Relaxed crystal structures

K3Pb2Cl8 (P-1), relaxed in r2SCAN+rVV10:
{"group": "P-1", "cell": {"a": 8.509, "b": 8.82, "c": 8.733, "alpha": 60.53, "beta": 60.46, "gamma": 62.05}, "sites": [["K", "1a", 0, 0, 0], ["K", "1d", 0.5, 0, 0], ["K", "1g", 0, 0.5, 0.5], ["Pb", "1c", 0, 0.5, 0], ["Pb", "1e", 0.5, 0.5, 0], ["Cl", "2i", 0.2159, 0.2876, 0.785], ["Cl", "2i", 0.231, 0.2846, 0.2173], ["Cl", "2i", 0.2358, 0.7114, 0.7897], ["Cl", "2i", 0.2688, 0.7326, 0.2156]]}

K2GaCl5 (C2/c), relaxed in r2SCAN+rVV10:
{"group": "C2/c", "cell": {"a": 5.428, "b": 28.867, "c": 5.426, "beta": 88.49}, "sites": [["K", "8f", 0.2587, 0.1852, 0.508], ["Ga", "4e", 0, 0.0743, 0.25], ["Cl", "4c", 0.25, 0.25, 0], ["Cl", "8f", 0.2258, 0.127, 0.0222], ["Cl", "8f", 0.2489, 0.0428, 0.4933]]}

K2FeCl5 (C2/c), relaxed in r2SCAN+rVV10:
{"group": "C2/c", "cell": {"a": 5.39, "b": 29.446, "c": 5.392, "beta": 88.52}, "sites": [["K", "8f", 0.2574, 0.1865, 0.5068], ["Fe", "4e", 0, 0.0779, 0.25], ["Cl", "4c", 0.25, 0.25, 0], ["Cl", "8f", 0.2314, 0.1287, 0.017], ["Cl", "8f", 0.2457, 0.0434, 0.4903]]}
